Relaxed surfaces of Ni8Pt (I4/mmm)

Miller indices refer to the conventional cell with roughly a = 7.6 Å, c = 3.6 Å. A slab's termination, or an adsorbate's site, needn't be the most stable one. Unless it was free, the lattice is the bulk crystal's, which may come from another functional.

A (301) slab (40 Ni and 5 Pt atoms, net moment 32.6 μB), relaxed in r2SCAN:
45
Lattice="7.5155 0 0 3.7578 6.5114 0 0 0 22.463" pbc="T T F"
Pt 3.758 3.617 7.094
Ni 2.496 1.414 7.182
Ni 5.02 1.414 7.182
Ni 7.516 1.493 7.16
Ni 6.298 3.623 7.175
Ni 8.733 3.623 7.175
Ni 5.082 5.794 7.154
Ni 7.516 5.796 7.188
Ni 9.949 5.794 7.154
Ni 2.54 0.006 9.191
Ni 4.975 0.006 9.191
Ni 1.291 2.191 9.157
Ni 3.758 2.156 9.19
Ni 6.224 2.191 9.157
Ni 5.038 4.318 9.199
Ni 9.993 4.318 9.199
Ni 7.516 4.366 9.164
Pt 3.758 6.509 9.19
Ni 3.758 0.755 11.196
Ni 2.544 2.895 11.231
Ni 4.972 2.895 11.231
Pt 7.516 2.895 11.231
Ni 6.223 5.084 11.194
Ni 8.808 5.084 11.194
Ni 1.293 0.706 11.269
Ni 6.223 0.706 11.269
Ni 3.758 5.035 11.267
Ni 7.516 1.424 13.299
Ni 2.478 1.473 13.264
Ni 5.038 1.473 13.264
Ni 3.758 3.634 13.273
Ni 6.224 3.599 13.306
Ni 8.807 3.599 13.306
Ni 4.975 5.784 13.272
Pt 7.516 5.792 13.273
Ni 10.056 5.784 13.272
Ni 6.298 2.167 15.288
Ni 8.733 2.167 15.288
Ni 7.516 4.297 15.303
Ni 5.02 4.376 15.281
Ni 10.011 4.376 15.281
Ni 3.758 6.505 15.274
Ni 6.191 6.508 15.309
Ni 8.84 6.508 15.309
Pt 3.758 2.173 15.369

A (101) slab (32 Ni and 4 Pt atoms, net moment 26.6 μB), relaxed in r2SCAN:
36
Lattice="5.6021 0 0 0.5608 5.5739 0 0 0 26.0074" pbc="T T F"
Ni 2.309 0.325 7.281
Ni 0.555 2.265 7.281
Ni 4.409 3.988 7.292
Pt 6.149 5.561 8.018
Ni 3.895 1.878 8.197
Ni 2.259 3.687 8.197
Ni 1.707 1.544 9.29
Ni 5.618 3.355 9.283
Ni 3.901 5.254 9.283
Ni 5.054 1.21 10.312
Ni 3.338 3.019 10.324
Ni 1.71 4.907 10.312
Ni 2.774 0.87 11.4
Ni 1.144 2.673 11.4
Pt 5.046 4.564 11.422
Ni 4.486 2.305 12.434
Ni 2.742 4.233 12.434
Ni 0.585 0.529 12.479
Ni 2.213 2.002 13.528
Ni 3.914 0.226 13.574
Ni 0.617 3.871 13.574
Ni 5.626 1.66 14.607
Pt 3.915 3.541 14.586
Ni 2.215 5.432 14.607
Ni 3.346 1.32 15.695
Ni 1.649 3.197 15.695
Ni 5.622 5.085 15.683
Ni 1.091 0.986 16.717
Ni 5.06 2.85 16.724
Ni 3.343 4.749 16.724
Ni 4.505 0.652 17.81
Ni 1.1 4.417 17.81
Pt 2.812 2.543 17.989
Ni 2.243 0.265 18.726
Ni 0.489 2.205 18.726
Ni 4.552 4.117 18.715

A (100) slab (24 Ni and 3 Pt atoms, net moment 19.9 μB), relaxed in r2SCAN:
27
Lattice="3.5451 0 0 0 7.5155 0 0 0 24.3133" pbc="T T F"
Ni 0 2.387 7.248
Ni 0 5.128 7.248
Ni 0 0 7.297
Pt 1.773 3.758 8.304
Ni 1.773 1.211 8.402
Ni 1.773 6.305 8.402
Ni 0 0 9.628
Ni 0 2.478 9.667
Ni 0 5.037 9.667
Ni 1.773 1.299 10.881
Ni 1.773 3.758 10.93
Ni 1.773 6.217 10.881
Pt 0 0 12.157
Ni 0 2.546 12.157
Ni 0 4.969 12.157
Ni 1.773 1.299 13.432
Ni 1.773 3.758 13.383
Ni 1.773 6.217 13.432
Ni 0 2.478 14.646
Ni 0 5.037 14.646
Ni 0 0 14.685
Ni 1.773 1.211 15.911
Ni 1.773 6.305 15.911
Pt 1.773 3.758 16.009
Ni 0 0 17.016
Ni 0 2.387 17.065
Ni 0 5.128 17.065

A (110) slab (16 Ni and 2 Pt atoms, net moment 13 μB), relaxed in r2SCAN with the first 6 atoms held:
18
Lattice="3.5451 0 0 1.7725 5.3143 0 0 0 23.0514" pbc="T T F"
Pt 0 0 10.627
Ni 1.773 1.823 10.627
Ni 3.545 3.491 10.627
Ni 1.773 0 12.45
Ni 3.545 1.797 12.424
Ni 1.773 3.517 12.424
Ni 0 0 7.18
Ni 1.773 1.771 7.181
Ni 3.545 3.544 7.181
Ni 1.773 0 8.786
Ni 3.545 1.795 8.815
Ni 1.773 3.519 8.815
Ni 1.773 1.781 14.146
Ni 3.545 3.534 14.146
Ni 0 0 14.151
Ni 3.545 1.825 15.827
Ni 1.773 3.49 15.827
Pt 1.773 0 15.972
